Relaxed structures: P63mc AlN(11-20) on P-3m1 Pr2O3(01-11)

3 cells of AlN(11-20) on 3 of Pr2O3(01-11), with [1-101] along [1-213]; the film is strained by +3.1% and −2.6% in the plane and +0.2% along its normal. The learned potential PET-MAD placed the film on the substrate, for up to three pairs of terminations. DFT then relaxed up to 6 Å on each side of the interface, with the rest of the substrate held and the rest of the film rigid, and the same atoms of each slab alone.

The interface (72 Al, 72 N, 63 O and 42 Pr atoms), relaxed in r2SCAN+rVV10:
249
Lattice="-1.9409 6.9046 0 -11.6454 0 0 0 0 51.84" pbc="T T F"
O -9.705 5.916 6.789
O -5.823 5.916 6.789
O -1.941 5.916 6.789
Pr -11.648 4.766 7.404
Pr -7.766 4.766 7.404
Pr -3.885 4.766 7.404
O -9.703 2.801 7.816
O -5.821 2.801 7.816
O -1.939 2.801 7.816
Pr -11.646 1.032 7.943
Pr -7.764 1.032 7.943
Pr -3.883 1.032 7.943
O -11.644 6.829 8.622
O -7.762 6.829 8.622
O -3.881 6.829 8.622
O -11.645 4.283 9.684
O -7.763 4.283 9.684
O -3.881 4.283 9.684
Pr -9.705 3.117 10.337
Pr -5.824 3.117 10.337
Pr -1.942 3.117 10.337
O -11.646 1.281 10.534
O -7.764 1.281 10.534
O -3.882 1.281 10.534
Pr -11.645 6.363 10.903
Pr -7.763 6.363 10.903
Pr -3.881 6.363 10.903
O -9.703 5.23 11.562
O -5.821 5.23 11.562
O -1.939 5.23 11.562
O -9.704 2.6 12.689
O -5.823 2.6 12.689
O -1.941 2.6 12.689
Pr -11.645 1.487 13.352
Pr -7.764 1.487 13.352
Pr -3.882 1.487 13.352
O -11.645 6.547 13.606
O -7.764 6.547 13.606
O -3.882 6.547 13.606
Pr -9.704 4.702 13.861
Pr -5.823 4.702 13.861
Pr -1.941 4.702 13.861
O -11.645 3.59 14.524
O -7.764 3.59 14.524
O -3.882 3.59 14.524
O -11.645 0.963 15.625
O -7.764 0.963 15.625
O -3.882 0.963 15.625
Pr -11.645 6.755 16.288
Pr -7.764 6.755 16.288
Pr -3.882 6.755 16.288
O -9.704 4.91 16.543
O -5.823 4.91 16.543
O -1.941 4.91 16.543
Pr -11.645 3.066 16.797
Pr -7.764 3.066 16.797
Pr -3.882 3.066 16.797
O -9.704 1.953 17.46
O -5.823 1.953 17.46
O -1.941 1.953 17.46
O -11.645 6.231 18.562
O -7.764 6.231 18.562
O -3.882 6.231 18.562
Pr -9.704 5.118 19.224
Pr -5.823 5.118 19.224
Pr -1.941 5.118 19.224
O -11.645 3.273 19.479
O -7.764 3.273 19.479
O -3.882 3.273 19.479
Pr -9.704 1.429 19.734
Pr -5.823 1.429 19.734
Pr -1.941 1.429 19.734
O -11.645 0.316 20.397
O -7.764 0.316 20.397
O -3.882 0.316 20.397
O -9.67 4.67 21.61
O -1.978 4.674 21.559
O -5.869 4.735 21.651
O -1.999 1.681 22.117
O -9.514 1.637 22.2
O -5.932 1.75 22.197
Pr -7.742 3.419 22.177
Pr -3.896 3.541 22.234
Pr -11.717 3.558 22.23
Pr -9.731 6.789 22.598
Pr -11.633 0.032 22.67
Pr -3.799 0.023 22.689
O -11.678 5.657 23.511
O -3.81 5.739 23.597
O -7.768 6.36 24.007
O -11.688 2.158 24.111
O -3.826 2.286 24.281
O -7.611 3.09 24.496
Pr -5.98 1.549 25.229
Pr -1.957 1.585 25.592
Pr -10.062 2.625 25.654
Pr -3.479 4.773 25.781
Pr -7.131 4.862 25.925
Pr -11.443 6.047 25.871
O -5.351 6.374 26.108
O -11.661 0.303 26.245
O -8.432 1.131 26.335
O -1.317 3.82 26.297
O -9.473 4.906 26.304
O -5.092 3.314 26.526
N -6.032 0.948 27.809
N -2.948 1.498 27.904
Al -7.748 1.725 27.941
Al -5.086 6.557 27.928
Al -4.684 2.249 27.973
N -10.695 3.118 27.956
N -7.641 3.59 27.964
Al -12.346 3.995 28.017
N -3.497 5.586 28.027
Al -2.032 6.699 28.018
Al -9.328 4.362 28.065
N -12.05 5.811 28.109
Al -6.552 4.092 29.426
N -6.193 5.947 29.361
Al -7.9 6.801 29.376
N -0.284 0.915 29.499
N -8.772 1.288 29.473
Al -1.992 1.797 29.485
Al -10.496 2.12 29.493
N -4.838 3.261 29.511
N -1.7 3.615 29.537
Al -3.401 4.485 29.505
N -9.33 5.543 29.483
Al -11.04 6.362 29.534
N -6.093 0.906 30.993
N -2.976 1.314 31.029
Al -7.796 1.781 31.022
Al -4.689 2.171 31.033
N -10.616 3.218 31.032
N -7.485 3.634 31.025
Al -9.195 4.474 31.045
Al -5.235 6.377 31.003
Al -12.334 4.08 31.058
N -3.527 5.525 31.062
N -12.023 5.923 31.082
Al -2.1 6.76 31.056
N -0.278 0.924 32.594
N -8.776 1.326 32.582
Al -1.994 1.771 32.586
Al -10.497 2.167 32.589
N -4.811 3.213 32.593
N -1.675 3.614 32.598
Al -6.516 4.08 32.585
Al -3.392 4.463 32.597
N -9.331 5.525 32.592
N -6.2 5.925 32.569
Al -11.038 6.386 32.606
Al -7.913 6.776 32.571
N -6.1 0.916 34.143
N -2.964 1.317 34.143
Al -7.81 1.776 34.143
Al -4.679 2.166 34.143
N -10.629 3.218 34.143
N -7.493 3.618 34.143
Al -12.339 4.077 34.143
Al -9.208 4.468 34.143
N -3.512 5.519 34.143
N -12.021 5.92 34.143
Al -5.222 6.379 34.143
Al -2.091 6.769 34.143
N -0.277 0.916 35.697
N -8.787 1.317 35.697
Al -1.988 1.776 35.697
Al -10.502 2.166 35.697
N -4.806 3.218 35.697
N -1.67 3.618 35.697
Al -6.516 4.077 35.697
Al -3.385 4.468 35.697
N -9.335 5.519 35.697
N -6.199 5.92 35.697
Al -11.045 6.379 35.697
Al -7.914 6.769 35.697
N -6.1 0.916 37.25
N -2.964 1.317 37.25
Al -7.81 1.776 37.25
Al -4.679 2.166 37.25
N -10.629 3.218 37.25
N -7.493 3.618 37.25
Al -12.339 4.077 37.25
Al -9.208 4.468 37.25
N -3.512 5.519 37.25
N -12.021 5.92 37.25
Al -5.222 6.379 37.25
Al -2.091 6.769 37.25
N -0.277 0.916 38.804
N -8.787 1.317 38.804
Al -1.988 1.776 38.804
Al -10.502 2.166 38.804
N -4.806 3.218 38.804
N -1.67 3.618 38.804
Al -6.516 4.077 38.804
Al -3.385 4.468 38.804
N -9.335 5.519 38.804
N -6.199 5.92 38.804
Al -11.045 6.379 38.804
Al -7.914 6.769 38.804
N -6.102 0.918 40.353
N -2.966 1.318 40.354
Al -7.809 1.778 40.352
Al -4.68 2.163 40.352
N -10.631 3.22 40.353
N -7.494 3.62 40.354
Al -12.338 4.08 40.352
Al -9.209 4.465 40.352
N -3.515 5.521 40.353
N -12.023 5.921 40.354
Al -5.221 6.381 40.352
Al -2.092 6.766 40.352
N -0.279 0.907 41.907
N -8.783 1.326 41.907
Al -1.984 1.781 41.887
Al -10.508 2.164 41.889
N -4.808 3.209 41.907
N -1.666 3.627 41.907
Al -6.512 4.082 41.887
Al -3.391 4.465 41.889
N -9.337 5.51 41.907
N -6.195 5.929 41.907
Al -11.041 6.384 41.887
Al -7.92 6.767 41.889
N -6.118 0.931 43.46
N -2.969 1.324 43.467
Al -7.821 1.797 43.502
Al -4.692 2.157 43.498
N -10.646 3.232 43.46
N -7.498 3.626 43.467
Al -12.35 4.098 43.502
Al -9.221 4.458 43.498
N -3.53 5.534 43.46
N -12.026 5.927 43.467
Al -5.233 6.4 43.502
Al -2.105 6.76 43.498
Al -1.815 1.872 44.815
Al -10.503 1.987 44.814
Al -6.343 4.173 44.815
Al -3.387 4.289 44.814
Al -10.872 6.475 44.815
Al -7.915 6.59 44.814
N -0.305 0.941 44.981
N -8.849 1.346 44.981
N -4.834 3.242 44.981
N -1.732 3.648 44.981
N -9.363 5.544 44.981
N -6.261 5.949 44.981

The strained slab of P63mc AlN(11-20) alone (72 Al and 72 N atoms), relaxed in r2SCAN+rVV10:
144
Lattice="-1.9409 6.9046 0 -11.6454 0 0 0 0 30.24" pbc="T T F"
N -6.121 0.933 6.594
N -3.017 1.341 6.593
N -10.65 3.235 6.594
N -7.546 3.643 6.593
N -3.533 5.536 6.594
N -12.075 5.944 6.593
Al -7.635 1.865 6.76
Al -4.675 1.985 6.763
Al -12.164 4.166 6.76
Al -9.204 4.287 6.763
Al -5.047 6.468 6.76
Al -2.087 6.588 6.763
N -0.292 0.925 8.126
N -8.788 1.323 8.119
Al -1.996 1.793 8.079
Al -10.514 2.153 8.085
N -4.821 3.226 8.126
N -1.672 3.624 8.119
Al -6.525 4.094 8.079
Al -3.397 4.455 8.085
N -9.35 5.528 8.126
N -6.2 5.926 8.119
Al -11.053 6.396 8.079
Al -7.926 6.756 8.085
N -6.099 0.903 9.68
N -2.958 1.324 9.679
Al -7.804 1.777 9.694
Al -4.683 2.161 9.694
N -10.627 3.204 9.68
N -7.487 3.625 9.678
Al -12.332 4.079 9.694
Al -9.212 4.462 9.694
N -3.511 5.506 9.679
N -12.015 5.927 9.678
Al -5.216 6.38 9.694
Al -2.096 6.763 9.694
N -0.277 0.915 11.239
N -8.785 1.317 11.237
Al -1.986 1.774 11.233
Al -10.501 2.162 11.234
N -4.806 3.216 11.239
N -1.668 3.618 11.237
Al -6.515 4.076 11.233
Al -3.385 4.464 11.234
N -9.335 5.518 11.239
N -6.197 5.92 11.237
Al -11.044 6.377 11.233
Al -7.913 6.765 11.234
N -6.098 0.913 12.79
N -2.962 1.314 12.79
Al -7.808 1.773 12.79
Al -4.677 2.164 12.79
N -10.626 3.215 12.79
N -7.49 3.616 12.79
Al -12.337 4.074 12.79
Al -9.205 4.465 12.79
N -3.51 5.517 12.79
N -12.019 5.917 12.79
Al -5.22 6.376 12.79
Al -2.089 6.767 12.79
N -0.275 0.913 14.344
N -8.784 1.314 14.344
Al -1.985 1.773 14.344
Al -10.499 2.164 14.344
N -4.804 3.215 14.344
N -1.667 3.616 14.344
Al -6.514 4.074 14.344
Al -3.383 4.465 14.344
N -9.332 5.517 14.344
N -6.196 5.917 14.344
Al -11.043 6.376 14.344
Al -7.912 6.767 14.344
N -6.098 0.913 15.897
N -2.962 1.314 15.897
Al -7.808 1.773 15.897
Al -4.677 2.164 15.897
N -10.626 3.215 15.897
N -7.49 3.616 15.897
Al -12.337 4.074 15.897
Al -9.205 4.465 15.897
N -3.51 5.517 15.897
N -12.019 5.917 15.897
Al -5.22 6.376 15.897
Al -2.089 6.767 15.897
N -0.275 0.913 17.451
N -8.784 1.314 17.451
Al -1.985 1.773 17.451
Al -10.499 2.164 17.451
N -4.804 3.215 17.451
N -1.667 3.616 17.451
Al -6.514 4.074 17.451
Al -3.383 4.465 17.451
N -9.332 5.517 17.451
N -6.196 5.917 17.451
Al -11.043 6.376 17.451
Al -7.912 6.767 17.451
N -6.1 0.915 19
N -2.963 1.315 19.001
Al -7.807 1.776 18.999
Al -4.678 2.161 18.999
N -10.629 3.217 19
N -7.492 3.617 19.001
Al -12.336 4.077 18.999
Al -9.206 4.462 18.999
N -3.512 5.519 19
N -12.021 5.918 19.001
Al -5.219 6.379 18.999
Al -2.09 6.764 18.999
Al -1.981 1.778 20.534
Al -10.505 2.161 20.536
Al -6.51 4.08 20.534
Al -3.389 4.463 20.536
Al -11.039 6.381 20.534
Al -7.918 6.764 20.536
N -0.277 0.904 20.554
N -8.781 1.323 20.554
N -4.805 3.206 20.554
N -1.664 3.625 20.554
N -9.334 5.508 20.554
N -6.193 5.926 20.554
N -6.115 0.928 22.107
N -2.966 1.322 22.114
Al -7.819 1.794 22.149
Al -4.69 2.154 22.145
N -10.644 3.23 22.107
N -7.495 3.623 22.114
Al -12.347 4.096 22.149
Al -9.219 4.455 22.145
N -3.527 5.531 22.107
N -12.024 5.925 22.114
Al -5.231 6.397 22.149
Al -2.102 6.757 22.145
Al -1.812 1.869 23.462
Al -10.501 1.985 23.461
Al -6.341 4.171 23.462
Al -3.384 4.286 23.461
Al -10.87 6.472 23.462
Al -7.913 6.588 23.461
N -0.303 0.938 23.628
N -8.847 1.344 23.628
N -4.832 3.24 23.628
N -1.73 3.645 23.628
N -9.36 5.541 23.628
N -6.259 5.947 23.628
